Relaxed structures from a DFT study of one Hf atom on free-standing monolayer 1H-MoS2 with Nb in place of one Mo

They can include metastable forms and reference structures, such as a clean host or a free molecule. Learned potentials proposed many of the starting structures, and made any amorphous part.

A slab (HfMo26NbS54, net moment 1 μB), relaxed in r2SCAN+rVV10:
82
Lattice="14.2758 8.2421 0 -14.2758 8.2421 0 0 0 17" pbc="T T F"
S -3.182 1.836 6.118
S 3.18 1.836 6.118
S -0.001 1.881 6.1
S -7.934 4.58 6.116
S -4.763 4.581 6.116
S -1.594 4.59 6.117
S 1.592 4.59 6.117
S 4.76 4.58 6.116
S 7.931 4.58 6.116
S -12.648 7.302 6.101
S -9.506 7.327 6.117
S -6.343 7.326 6.112
S -3.175 7.33 6.112
S -0.001 7.325 6.115
S 3.172 7.33 6.113
S 6.34 7.325 6.112
S 9.503 7.326 6.117
S 12.646 7.302 6.101
S -7.929 10.075 6.116
S -4.762 10.071 6.112
S -1.587 10.071 6.115
S 1.585 10.07 6.115
S 4.76 10.071 6.112
S 7.927 10.075 6.116
S -3.18 12.81 6.117
S -0.001 12.812 6.118
S 3.178 12.81 6.117
Nb -0.001 0.001 7.642
Mo -4.767 2.752 7.675
Mo -1.612 2.764 7.677
Mo 1.609 2.764 7.677
Mo 4.765 2.752 7.676
Mo -9.516 5.493 7.675
Mo -6.347 5.496 7.671
Mo -3.179 5.504 7.672
Mo -0.001 5.498 7.675
Mo 3.177 5.505 7.672
Mo 6.344 5.496 7.671
Mo 9.513 5.493 7.675
Mo -7.921 8.242 7.672
Mo -4.76 8.242 7.67
Mo -1.588 8.241 7.671
Mo 1.586 8.241 7.671
Mo 4.758 8.242 7.671
Mo 7.919 8.242 7.672
Mo -11.078 8.255 7.677
Mo 11.076 8.255 7.676
Mo -6.344 10.989 7.671
Mo -3.179 10.98 7.672
Mo -0.001 10.981 7.675
Mo 3.177 10.98 7.672
Mo 6.342 10.99 7.671
Mo -1.59 13.708 7.677
Mo 1.587 13.708 7.677
S -3.188 1.84 9.237
S 3.185 1.84 9.238
S -7.931 4.578 9.229
S -4.765 4.585 9.229
S -1.598 4.597 9.232
S 1.596 4.598 9.232
S 4.763 4.585 9.23
S 7.929 4.578 9.229
S -9.497 7.326 9.232
S -6.34 7.325 9.229
S -3.176 7.332 9.229
S -0.001 7.328 9.229
S 3.173 7.332 9.229
S 6.338 7.325 9.229
S 9.495 7.327 9.232
S -7.924 10.075 9.23
S -4.763 10.069 9.229
S -1.59 10.066 9.229
S 1.588 10.066 9.229
S 4.761 10.069 9.229
S 7.922 10.075 9.229
S -3.184 12.803 9.232
S -0.001 12.804 9.237
S 3.182 12.802 9.232
S -0.001 1.877 9.267
S -12.652 7.304 9.268
S 12.65 7.304 9.267
Hf -0.001 0.001 10.9

A slab (HfMo26NbS54, net moment 1 μB), relaxed in r2SCAN+rVV10:
82
Lattice="14.2758 8.2421 0 -14.2758 8.2421 0 0 0 17" pbc="T T F"
S -0.001 1.837 6.341
S 3.172 1.83 6.321
S -7.947 4.588 6.302
S -4.766 4.58 6.286
S -1.591 4.573 6.297
S 1.588 4.573 6.296
S 4.764 4.58 6.286
S 7.945 4.588 6.302
S -9.509 7.324 6.317
S -6.341 7.331 6.286
S -3.175 7.325 6.281
S -0.001 7.321 6.284
S 3.173 7.325 6.281
S 6.339 7.33 6.286
S 9.507 7.324 6.317
S -7.923 10.079 6.294
S -4.748 10.086 6.3
S -1.596 10.073 6.31
S 1.594 10.073 6.31
S 4.746 10.086 6.299
S 7.921 10.079 6.294
S 11.102 10.073 6.321
S -3.144 12.839 6.369
S -0.001 12.819 6.416
S 3.142 12.84 6.369
S -1.607 15.542 6.406
S 1.605 15.542 6.406
Mo -6.345 5.5 7.846
Mo -3.18 5.5 7.842
Mo -0.001 5.498 7.847
Mo 3.178 5.5 7.842
Mo 6.343 5.5 7.846
Mo -4.756 8.243 7.844
Mo -1.592 8.227 7.847
Mo 1.59 8.227 7.847
Mo 4.753 8.243 7.843
Mo -4.773 2.76 7.854
Mo -1.6 2.771 7.882
Mo 1.598 2.772 7.882
Mo 4.771 2.76 7.854
Mo -9.505 5.5 7.884
Mo 9.503 5.5 7.884
Mo -7.91 8.247 7.855
Mo 7.908 8.247 7.854
Mo -11.043 8.267 7.896
Mo 11.041 8.267 7.896
Mo -0.001 10.921 7.885
Mo -6.342 10.993 7.854
Mo -3.179 10.979 7.883
Mo 3.177 10.979 7.883
Mo 6.339 10.993 7.854
Nb -0.001 0.02 7.971
Mo -1.58 13.715 7.968
Mo 1.577 13.715 7.968
S -3.207 1.879 9.433
S 3.205 1.879 9.433
S -7.912 4.576 9.418
S -4.765 4.592 9.403
S -1.597 4.611 9.413
S 1.595 4.611 9.413
S 4.763 4.592 9.403
S 7.91 4.576 9.418
S -9.452 7.335 9.438
S -6.328 7.327 9.405
S -3.179 7.319 9.401
S -0.001 7.317 9.402
S 3.177 7.319 9.401
S 6.326 7.327 9.404
S 9.45 7.335 9.437
S -1.61 10.016 9.43
S 1.608 10.016 9.43
S -7.919 10.082 9.409
S -4.773 10.059 9.417
S 4.771 10.059 9.417
S 7.917 10.082 9.409
S -0.001 1.938 9.482
S -3.218 12.793 9.463
S 3.215 12.793 9.463
S -12.536 7.418 9.617
S 12.534 7.418 9.617
S -0.001 12.61 9.594
Hf -0.001 14.598 10.719

A slab (HfMo26NbS54, net moment 1 μB), relaxed in r2SCAN+rVV10:
82
Lattice="14.2758 8.2421 0 -14.2758 8.2421 0 0 0 17" pbc="T T F"
S 0.003 1.87 6.09
S -7.928 4.576 6.105
S -4.758 4.576 6.103
S -1.589 4.583 6.104
S 1.59 4.59 6.102
S 4.756 4.581 6.105
S 7.925 4.58 6.114
S -12.649 7.306 6.096
S -9.504 7.325 6.108
S -6.34 7.322 6.102
S -3.171 7.327 6.103
S -0.002 7.329 6.104
S 3.169 7.332 6.103
S 6.337 7.327 6.109
S 9.499 7.323 6.113
S 12.654 7.309 6.113
S -11.1 10.073 6.111
S -7.928 10.074 6.108
S -4.764 10.069 6.107
S -1.586 10.07 6.109
S 1.582 10.077 6.113
S 4.755 10.076 6.108
S 7.926 10.07 6.109
S 11.098 10.07 6.116
S -3.183 12.815 6.131
S 0.001 12.823 6.14
S 3.18 12.818 6.114
Mo 4.761 2.749 7.663
Mo -1.594 2.762 7.667
Mo 1.597 2.768 7.663
Mo -9.505 5.493 7.667
Mo -6.341 5.492 7.66
Mo -3.173 5.498 7.66
Mo 0 5.5 7.66
Mo 3.171 5.504 7.66
Mo 6.335 5.496 7.666
Mo 9.497 5.502 7.679
Mo -11.078 8.243 7.671
Mo -7.92 8.239 7.663
Mo -4.759 8.236 7.662
Mo -1.587 8.237 7.665
Mo 1.585 8.242 7.664
Mo 4.752 8.245 7.664
Mo 7.915 8.242 7.671
Mo 11.063 8.244 7.679
Nb -14.255 8.252 7.674
Mo -6.346 10.988 7.668
Mo -3.179 10.966 7.669
Mo -0.008 10.974 7.676
Mo 3.175 10.988 7.67
Mo 6.343 10.989 7.664
Mo 9.511 10.991 7.665
Mo -1.6 13.726 7.679
Mo 1.611 13.734 7.683
S -3.181 1.847 9.223
S 3.178 1.839 9.219
S 0.007 1.887 9.244
S -7.921 4.577 9.221
S -4.758 4.581 9.218
S -1.589 4.59 9.219
S 1.59 4.594 9.219
S 4.75 4.58 9.219
S 7.908 4.575 9.228
S -9.495 7.326 9.224
S -6.34 7.32 9.219
S -3.174 7.321 9.219
S 0 7.323 9.22
S 3.17 7.328 9.22
S 6.328 7.327 9.224
S 9.485 7.331 9.242
S -7.931 10.071 9.22
S -4.771 10.056 9.226
S -1.593 10.055 9.233
S 1.591 10.063 9.227
S 4.76 10.073 9.223
S 7.923 10.078 9.223
S 3.199 12.813 9.231
S -12.638 7.317 9.258
S 12.66 7.341 9.261
S -3.202 12.793 9.261
S 0.016 12.81 9.252
Hf -1.606 13.724 10.91

A slab (HfMo26NbS54, net moment 1 μB), relaxed in r2SCAN+rVV10:
82
Lattice="14.2758 8.2421 0 -14.2758 8.2421 0 0 0 17" pbc="T T F"
S -4.765 4.58 6.236
S -1.59 4.57 6.249
S 1.587 4.57 6.249
S 4.762 4.58 6.236
S -6.338 7.329 6.234
S -3.173 7.324 6.232
S -0.002 7.319 6.236
S 3.17 7.324 6.232
S 6.335 7.329 6.235
S -7.923 10.078 6.243
S 7.92 10.078 6.243
S -3.175 1.833 6.268
S -0.001 1.833 6.294
S 3.172 1.833 6.268
S 7.944 4.585 6.252
S -9.505 7.32 6.262
S 9.502 7.32 6.262
S -4.747 10.085 6.251
S -1.593 10.074 6.261
S 1.59 10.074 6.261
S 4.744 10.085 6.251
S -3.143 12.836 6.321
S 3.14 12.837 6.322
S 6.329 12.827 6.252
S -0.001 12.831 6.38
S -1.61 15.539 6.354
S 1.607 15.538 6.354
Mo -4.773 2.759 7.803
Mo -1.601 2.768 7.834
Mo 1.598 2.768 7.834
Mo 4.77 2.759 7.803
Mo -9.505 5.497 7.835
Mo -6.344 5.499 7.795
Mo -3.179 5.499 7.793
Mo -0.002 5.496 7.799
Mo 3.176 5.499 7.793
Mo 6.341 5.499 7.795
Mo 9.502 5.498 7.835
Mo -7.909 8.245 7.801
Mo -4.755 8.241 7.794
Mo -1.592 8.227 7.797
Mo 1.588 8.226 7.797
Mo 4.751 8.241 7.794
Mo 7.905 8.245 7.802
Mo -11.039 8.265 7.835
Mo 11.035 8.266 7.836
Mo -0.001 10.928 7.833
Mo -6.343 10.992 7.804
Mo -3.179 10.978 7.835
Mo 3.176 10.978 7.835
Mo 6.339 10.991 7.804
Nb -0.002 0.015 7.922
Mo -1.595 13.718 7.932
Mo 1.591 13.718 7.933
S -3.208 1.874 9.381
S -0.001 1.932 9.437
S 3.205 1.874 9.381
S -7.91 4.575 9.367
S -4.765 4.591 9.353
S -1.598 4.609 9.365
S 1.595 4.608 9.365
S 4.761 4.59 9.353
S 7.907 4.575 9.367
S -9.452 7.335 9.384
S -6.328 7.326 9.354
S -3.179 7.319 9.352
S -0.002 7.316 9.353
S 3.175 7.318 9.352
S 6.325 7.326 9.354
S 9.449 7.335 9.385
S -1.608 10.018 9.381
S 1.605 10.017 9.381
S -7.921 10.079 9.357
S -4.774 10.057 9.367
S 4.771 10.057 9.368
S 7.917 10.079 9.358
S -3.229 12.786 9.421
S 3.227 12.786 9.421
S -12.54 7.399 9.545
S 12.536 7.399 9.543
S -0.001 12.64 9.55
Hf -0.002 14.635 10.768

A slab (HfMo26NbS54, net moment 1 μB), relaxed in r2SCAN+rVV10:
82
Lattice="14.2758 8.2421 0 -14.2758 8.2421 0 0 0 17" pbc="T T F"
S -1.638 15.524 5.49
S 0.026 1.899 5.556
S -12.619 7.298 5.59
S 9.514 7.333 5.628
S 11.08 10.07 5.612
S -3.215 12.779 5.591
S 0.039 12.767 5.612
S -7.924 4.574 5.696
S -4.761 4.578 5.682
S -1.588 4.6 5.661
S 1.603 4.581 5.691
S 4.761 4.576 5.701
S 7.918 4.573 5.676
S -9.499 7.33 5.692
S -6.338 7.322 5.7
S -3.17 7.328 5.688
S 0.012 7.32 5.694
S 3.182 7.318 5.707
S 6.348 7.323 5.692
S -11.087 10.071 5.691
S -7.926 10.068 5.698
S -4.76 10.06 5.685
S -1.575 10.056 5.681
S 1.59 10.052 5.696
S 4.765 10.061 5.699
S 7.927 10.069 5.682
S 3.194 12.801 5.679
Nb 14.219 8.255 7.027
Mo 11.161 8.237 7.132
Mo -1.589 13.709 7.065
Mo -1.602 2.728 7.172
Mo 1.583 2.733 7.227
Mo -9.514 5.493 7.246
Mo -3.171 5.49 7.234
Mo 0.003 5.482 7.24
Mo 6.354 5.493 7.248
Mo 9.538 5.505 7.189
Mo -11.095 8.246 7.234
Mo -1.581 8.233 7.247
Mo 7.954 8.236 7.228
Mo -6.335 10.99 7.243
Mo -3.164 10.994 7.217
Mo -0.004 10.98 7.236
Mo 3.175 10.981 7.249
Mo 6.351 10.983 7.25
Mo 9.53 10.972 7.221
Mo 1.58 13.724 7.194
Mo -6.337 5.487 7.252
Mo 3.177 5.486 7.261
Mo -7.921 8.238 7.258
Mo -4.75 8.241 7.252
Mo 1.592 8.231 7.261
Mo 4.771 8.235 7.26
Mo -9.51 10.986 7.255
S -0.078 1.756 8.749
S 9.623 7.33 8.739
S 11.156 10.003 8.741
S -3.126 12.897 8.729
S 3.165 1.829 8.794
S -1.591 4.538 8.768
S -4.741 4.553 8.794
S 1.576 4.551 8.801
S 4.771 4.575 8.812
S -9.518 7.326 8.802
S -6.332 7.32 8.811
S -3.165 7.313 8.802
S -0.001 7.307 8.806
S 3.182 7.317 8.818
S 6.379 7.323 8.805
S -7.916 10.076 8.81
S -4.739 10.09 8.796
S -1.594 10.073 8.79
S 1.582 10.072 8.804
S 4.766 10.071 8.811
S 7.954 10.061 8.792
S -6.308 12.838 8.78
S 3.155 12.826 8.783
S 6.348 12.816 8.806
S -0.03 12.879 8.771
S 1.534 15.559 8.784
Hf -0.937 15.213 9.494
S -1.826 15.372 11.51

A slab (HfMo26NbS54, net moment 1 μB), relaxed in r2SCAN+rVV10:
82
Lattice="14.2758 8.2421 0 -14.2758 8.2421 0 0 0 17" pbc="T T F"
S 12.667 7.695 6.737
S -4.999 9.958 6.833
S 1.841 9.958 6.834
S 3.148 1.863 6.943
S -3.192 1.983 6.93
S 0.025 2.022 6.904
S -7.921 4.58 6.93
S -4.765 4.643 6.929
S 4.766 4.584 6.931
S 7.901 4.586 6.945
S -1.582 4.667 6.937
S 1.611 4.654 6.929
S -9.516 7.326 6.935
S -6.403 7.296 6.929
S 3.255 7.303 6.929
S 6.377 7.332 6.937
S -12.635 7.366 6.924
S -3.185 7.357 6.941
S 0.029 7.359 6.942
S 9.514 7.379 6.946
S -8.02 10.068 6.932
S 4.864 10.069 6.929
S 7.967 10.106 6.935
S -3.271 12.747 6.942
S 0.105 12.743 6.943
S 3.216 12.825 6.945
S -1.581 10.086 6.962
Nb 0.091 0.194 8.499
Mo -4.759 2.841 8.497
Mo 4.721 2.764 8.497
Mo -1.593 2.863 8.498
Mo 1.597 2.858 8.497
Mo -9.489 5.495 8.497
Mo -6.364 5.5 8.497
Mo 3.212 5.51 8.497
Mo 6.337 5.499 8.497
Mo 9.459 5.547 8.498
Mo -3.183 5.553 8.497
Mo 0.025 5.553 8.497
Mo -7.963 8.239 8.497
Mo -4.844 8.207 8.497
Mo -1.579 8.23 8.497
Mo 1.691 8.209 8.497
Mo 4.818 8.244 8.497
Mo -11.079 8.263 8.498
Mo 7.946 8.273 8.498
Mo 11.04 8.431 8.499
Mo -3.622 10.752 8.497
Mo 0.46 10.753 8.497
Mo -6.452 10.96 8.497
Mo 3.297 10.957 8.497
Mo 6.398 11.004 8.497
Mo -1.582 11.972 8.498
Mo 1.654 13.785 8.498
Hf -1.576 14.394 8.501
S -1.581 10.085 10.032
S 3.217 12.824 10.049
S 3.148 1.864 10.052
S -3.193 1.984 10.066
S 0.025 2.023 10.092
S -7.921 4.58 10.064
S -4.765 4.643 10.064
S 4.765 4.584 10.064
S 7.901 4.586 10.05
S -1.582 4.668 10.057
S 1.611 4.654 10.065
S -9.516 7.326 10.06
S -6.403 7.296 10.065
S 3.254 7.303 10.065
S 6.376 7.332 10.058
S -12.634 7.365 10.073
S -3.185 7.357 10.052
S 0.029 7.359 10.051
S 9.514 7.38 10.05
S -8.02 10.068 10.063
S 4.864 10.069 10.065
S 7.967 10.107 10.059
S -3.272 12.746 10.054
S 0.106 12.741 10.053
S -4.999 9.957 10.161
S 1.841 9.958 10.159
S 12.668 7.697 10.264

A slab (HfMo26NbS54, net moment 1 μB), relaxed in r2SCAN+rVV10:
82
Lattice="14.2758 8.2421 0 -14.2758 8.2421 0 0 0 17" pbc="T T F"
S -3.187 12.83 5.521
S 7.879 4.581 5.567
S -12.654 7.332 5.645
S 12.662 7.339 5.602
S 9.494 7.377 5.598
S -7.938 10.076 5.648
S -4.741 10.081 5.603
S -1.611 10.083 5.598
S 1.593 10.083 5.641
S 0.038 12.837 5.582
S -3.17 1.846 5.67
S 3.171 1.848 5.672
S 0.006 1.879 5.655
S -7.923 4.596 5.673
S -4.756 4.589 5.673
S -1.588 4.6 5.673
S 1.585 4.604 5.674
S 4.746 4.597 5.66
S -9.504 7.337 5.666
S -6.333 7.337 5.661
S -3.173 7.338 5.658
S -0.009 7.343 5.658
S 3.166 7.343 5.66
S 6.329 7.348 5.652
S 4.762 10.092 5.66
S 7.921 10.089 5.665
S 3.189 12.836 5.658
Mo 9.489 5.478 7.05
Mo -3.168 11.066 7.123
Mo -1.596 13.678 7.074
Mo -4.762 2.751 7.224
Mo -1.593 2.77 7.229
Mo 1.594 2.777 7.232
Mo 4.766 2.766 7.215
Mo -9.512 5.509 7.226
Mo -6.336 5.513 7.228
Mo -3.172 5.517 7.226
Mo -0.005 5.523 7.227
Mo 3.173 5.52 7.225
Mo 6.354 5.508 7.197
Nb -14.269 8.243 7.22
Mo 7.908 8.247 7.208
Mo 11.081 8.23 7.194
Mo -11.081 8.255 7.225
Mo -7.915 8.255 7.216
Mo -4.746 8.277 7.204
Mo -1.598 8.28 7.201
Mo 1.577 8.264 7.209
Mo 4.749 8.26 7.217
Mo -6.319 11.015 7.163
Mo -0.028 11.015 7.16
Mo 3.171 11.005 7.21
Mo 6.343 11.004 7.226
Mo 1.584 13.729 7.203
S -7.896 10.102 8.749
S 1.553 10.106 8.743
S -4.712 10.172 8.72
S -1.628 10.171 8.721
S -6.258 12.819 8.723
S -0.076 12.809 8.723
S 3.186 1.849 8.778
S 0.001 1.873 8.801
S -7.926 4.596 8.784
S -4.754 4.589 8.782
S -1.59 4.604 8.785
S 1.589 4.611 8.785
S 4.777 4.597 8.769
S -12.651 7.306 8.791
S -9.496 7.344 8.78
S 6.33 7.33 8.764
S 9.513 7.281 8.751
S -6.324 7.36 8.775
S -3.171 7.364 8.77
S -0.015 7.37 8.771
S 3.16 7.354 8.775
S 4.747 10.09 8.775
S 7.924 10.076 8.775
S 11.103 10.061 8.765
S 3.163 12.827 8.773
S -1.647 15.477 8.795
Hf -3.219 13.589 9.484
S -3.152 12.632 11.479

A slab (HfMo26NbS54, net moment 1 μB), relaxed in r2SCAN+rVV10:
82
Lattice="14.2758 8.2421 0 -14.2758 8.2421 0 0 0 17" pbc="T T F"
S 12.649 7.304 5.617
S 0.01 1.85 5.676
S 3.174 1.833 5.734
S -3.184 1.861 5.682
S -4.764 4.572 5.747
S -1.587 4.592 5.732
S 1.587 4.589 5.735
S 4.752 4.583 5.744
S 7.918 4.572 5.739
S -12.669 7.327 5.675
S -9.508 7.323 5.735
S -3.176 7.322 5.748
S -0.003 7.331 5.746
S 6.329 7.335 5.746
S 9.472 7.314 5.702
S -7.931 10.067 5.744
S -4.759 10.057 5.747
S -1.596 10.066 5.745
S 1.577 10.073 5.747
S 4.752 10.074 5.747
S 7.919 10.07 5.745
S -3.206 12.789 5.702
S 0.019 12.798 5.682
S 3.182 12.815 5.732
S 6.347 12.817 5.746
S -6.344 7.315 5.75
S 3.162 7.334 5.75
Nb 14.232 8.217 7.229
Mo 11.105 8.255 7.177
Mo -1.575 13.733 7.177
Mo -1.594 2.736 7.262
Mo 4.755 2.746 7.295
Mo 1.584 2.75 7.28
Mo -9.519 5.495 7.295
Mo -6.344 5.484 7.308
Mo -3.173 5.488 7.299
Mo -0.001 5.494 7.295
Mo 3.165 5.5 7.301
Mo 6.339 5.498 7.299
Mo 9.513 5.493 7.274
Mo -11.103 8.24 7.279
Mo -7.931 8.234 7.301
Mo -4.761 8.231 7.308
Mo -1.59 8.238 7.305
Mo 1.576 8.249 7.307
Mo 4.747 8.246 7.308
Mo 7.915 8.251 7.299
Mo -6.346 10.984 7.3
Mo -3.173 10.972 7.3
Mo -0.013 11.005 7.291
Mo 3.166 10.993 7.299
Mo 6.339 10.989 7.305
Mo 9.523 10.971 7.291
Mo 1.572 13.737 7.262
S -0.024 1.811 8.829
S 3.16 1.825 8.84
S -1.585 4.557 8.839
S 7.932 4.58 8.845
S 9.535 7.331 8.849
S 11.159 10.008 8.821
S 3.154 12.834 8.839
S -0.03 12.904 8.821
S 1.556 15.559 8.829
S -4.75 4.556 8.857
S 1.579 4.569 8.851
S 4.752 4.577 8.854
S -9.53 7.326 8.851
S -6.35 7.315 8.863
S -3.173 7.313 8.862
S -0.004 7.32 8.86
S 3.16 7.329 8.863
S 6.332 7.328 8.858
S -7.937 10.07 8.854
S -4.764 10.063 8.858
S -1.582 10.07 8.856
S 1.57 10.094 8.857
S 4.746 10.081 8.862
S 7.929 10.08 8.855
S -3.16 12.836 8.851
S 6.336 12.821 8.86
Hf 11.947 6.899 9.604
S -1.18 15.794 11.383

A slab (HfMo26NbS54, net moment 1 μB), relaxed in r2SCAN+rVV10:
82
Lattice="14.2758 8.2421 0 -14.2758 8.2421 0 0 0 17" pbc="T T F"
S 12.67 7.74 6.753
S 1.849 9.944 6.848
S 3.109 1.825 6.944
S 0.002 2.016 6.931
S -3.189 2.152 6.862
S 4.72 4.551 6.935
S -4.781 4.704 6.934
S -1.578 4.737 6.933
S 1.588 4.651 6.932
S -9.569 7.301 6.938
S -6.428 7.312 6.931
S 3.263 7.291 6.934
S 6.412 7.3 6.944
S -3.178 7.406 6.943
S 0.027 7.396 6.942
S -8.056 10.027 6.931
S -4.987 9.957 6.858
S 4.89 10.034 6.931
S 7.994 10.081 6.947
S -6.493 12.734 6.885
S -3.356 12.68 6.924
S 0.156 12.667 6.917
S 6.35 12.809 6.935
S 1.559 15.535 6.937
S 9.632 7.314 7.014
S -1.567 10.174 6.997
S 3.226 12.773 6.95
Nb 0.006 0.155 8.5
Mo 4.684 2.726 8.5
Mo 1.581 2.845 8.5
Mo -4.756 2.904 8.5
Mo -1.606 2.945 8.5
Mo 6.303 5.448 8.5
Mo -6.386 5.525 8.499
Mo 3.187 5.496 8.499
Mo -3.184 5.606 8.5
Mo 0.022 5.591 8.5
Mo -11.144 8.226 8.5
Mo -8.008 8.218 8.5
Mo -4.853 8.217 8.5
Mo 1.698 8.209 8.5
Mo 4.845 8.214 8.5
Mo 7.99 8.234 8.5
Mo -1.572 8.288 8.5
Mo 11.08 8.737 8.5
Mo -3.565 10.78 8.5
Mo 0.455 10.788 8.5
Mo -6.492 10.921 8.5
Mo 3.317 10.91 8.5
Mo 6.416 10.983 8.499
Mo -1.545 12.161 8.501
Mo -5.01 13.582 8.5
Mo 1.641 13.697 8.5
Mo 4.769 13.713 8.499
Hf -2.447 14.584 8.5
S 9.632 7.314 9.986
S -1.566 10.174 10.003
S 3.226 12.773 10.049
S 3.109 1.825 10.055
S 0.002 2.017 10.069
S -3.189 2.152 10.138
S 4.72 4.552 10.064
S -4.781 4.704 10.066
S -1.578 4.737 10.066
S 1.588 4.651 10.067
S -9.569 7.3 10.061
S -6.428 7.311 10.068
S 3.263 7.291 10.065
S 6.412 7.3 10.055
S -3.178 7.406 10.057
S 0.027 7.396 10.057
S -8.056 10.027 10.069
S -4.987 9.957 10.142
S 4.89 10.034 10.068
S 7.993 10.081 10.053
S -6.493 12.734 10.114
S -3.357 12.68 10.077
S 0.157 12.666 10.084
S 6.35 12.809 10.064
S 1.559 15.535 10.063
S 12.67 7.74 10.247
S 1.849 9.944 10.152

A slab (HfMo26NbS54, net moment 1 μB), relaxed in r2SCAN+rVV10:
82
Lattice="14.2758 8.2421 0 -14.2758 8.2421 0 0 0 17" pbc="T T F"
S 9.019 6.917 6.394
S 6.083 7.193 6.714
S -7.882 4.564 6.828
S 8.163 9.99 6.81
S 1.593 10.077 6.844
S 4.781 10.061 6.802
S -6.448 12.66 6.825
S -3 2.206 6.914
S 4.67 4.491 6.879
S -4.703 4.659 6.907
S -9.508 7.315 6.892
S -6.326 7.336 6.88
S -3.146 7.339 6.913
S -0.007 7.334 6.91
S 3.09 7.286 6.859
S -7.965 10.028 6.892
S -4.754 10.053 6.881
S -1.58 10.073 6.885
S -3.088 12.812 6.885
S 3.176 12.834 6.864
S -1.519 4.633 7.018
S 1.572 4.554 6.971
S -12.691 7.34 6.981
S -11.135 10.048 6.979
S -0.014 12.873 6.955
S 0.029 1.869 7.093
S 12.475 7.486 7.36
Mo 10.228 8.497 7.489
Mo 7.666 8.053 8.207
Mo 6.409 10.945 8.339
Mo -4.819 13.644 8.279
Mo 6.262 5.436 8.374
Mo -6.332 5.508 8.427
Mo -7.915 8.217 8.447
Mo 4.699 8.212 8.366
Mo 1.582 8.265 8.43
Mo -6.369 10.933 8.436
Mo -3.177 10.986 8.438
Mo 0.032 10.975 8.429
Mo 3.209 10.977 8.38
Mo 4.802 13.7 8.41
Mo -4.655 2.894 8.491
Mo 3.163 5.49 8.469
Mo -3.148 5.566 8.519
Mo 0.047 5.569 8.533
Mo -11.042 8.204 8.512
Mo -4.745 8.248 8.451
Mo -1.576 8.271 8.467
Mo -9.518 10.95 8.482
Mo 1.627 13.708 8.489
Mo 1.633 2.775 8.593
Mo -1.578 13.668 8.606
Mo -1.475 2.899 8.69
Nb -14.152 8.279 8.706
S 9.453 7.388 9.578
Hf 11.656 8.503 9.672
S 7.953 9.939 9.832
S 7.91 4.576 9.919
S 6.253 7.271 9.929
S 4.82 10.061 9.903
S 6.379 12.734 9.938
S 4.761 4.559 10.008
S -9.44 7.251 10.014
S -6.335 7.322 9.999
S -3.165 7.399 10.047
S 0.029 7.421 10.043
S 3.166 7.356 9.984
S -7.916 10.036 10.022
S -4.761 10.072 10.002
S -1.575 10.102 10
S 1.644 10.086 9.97
S 0.087 12.7 10.036
S -3.262 12.799 9.996
S 3.249 12.761 9.978
S 1.64 4.647 10.1
S -4.799 4.694 10.054
S -1.516 4.78 10.142
S -12.499 7.237 10.147
S -11.032 10.038 10.085
S 0.11 1.919 10.259
S -3.161 2.398 10.473
S -1.186 15.166 10.606

A slab (HfMo26NbS54, net moment 1 μB), relaxed in r2SCAN+rVV10:
82
Lattice="14.2758 8.2421 0 -14.2758 8.2421 0 0 0 17" pbc="T T F"
S 9.487 6.593 6.156
S -6.463 12.715 7.218
S -7.908 4.573 7.321
S 4.719 4.582 7.325
S -12.638 7.327 7.349
S -9.494 7.325 7.309
S -6.323 7.312 7.31
S 3.146 7.33 7.341
S 6.261 7.364 7.341
S -7.957 10.043 7.289
S -4.747 10.033 7.285
S -1.55 10.039 7.314
S 8.073 10.046 7.265
S 1.606 10.071 7.317
S 4.762 10.069 7.341
S -3.019 12.737 7.264
S 3.189 12.824 7.317
S 3.162 1.844 7.363
S -4.726 4.586 7.401
S -1.551 4.587 7.436
S 1.589 4.596 7.387
S -3.145 7.3 7.351
S 0.01 7.325 7.354
S 0.037 12.833 7.352
S -3.117 1.909 7.546
S 0.024 1.891 7.46
S 12.611 7.382 7.558
Mo 9.752 8.232 7.57
Mo -4.767 13.606 8.619
Mo 6.329 5.499 8.84
Mo -6.361 10.953 8.823
Mo -3.156 10.958 8.844
Mo -9.495 5.497 8.868
Mo -6.344 5.513 8.896
Mo 3.175 5.518 8.916
Mo -11.033 8.237 8.903
Mo -7.907 8.234 8.862
Mo -4.747 8.236 8.872
Mo -1.573 8.247 8.901
Mo 4.694 8.243 8.92
Mo 1.586 8.259 8.9
Mo -9.5 10.986 8.878
Mo 0.033 10.973 8.876
Mo 3.186 10.999 8.876
Mo 6.354 10.999 8.888
Mo -1.542 13.661 8.948
Mo 1.637 13.719 8.906
Mo -4.792 2.828 9.015
Mo 1.636 2.792 8.971
Mo -3.154 5.523 8.96
Mo 0.031 5.545 8.957
Nb -14.132 8.258 9.024
Mo 7.645 8.376 8.984
Mo -1.502 2.858 9.094
Hf 11.556 8.472 9.626
S 9.486 7.314 9.875
S -6.297 12.822 10.311
S -7.944 4.586 10.439
S 4.793 4.573 10.429
S -9.454 7.316 10.438
S -6.337 7.349 10.437
S -7.905 10.069 10.418
S -4.764 10.078 10.401
S -1.582 10.089 10.432
S 1.607 10.089 10.445
S 4.75 10.103 10.446
S -3.237 12.803 10.351
S 3.219 12.812 10.444
S 1.634 4.631 10.513
S -4.798 4.684 10.511
S -12.512 7.277 10.526
S 3.136 7.34 10.482
S 6.233 7.26 10.522
S -3.171 7.378 10.472
S 0.013 7.388 10.483
S -11.03 10.073 10.471
S 7.855 10.153 10.544
S 0.068 12.747 10.457
S 0.116 1.893 10.606
S -1.529 4.719 10.572
S -3.183 2.222 10.844
S -1.276 15.313 10.835
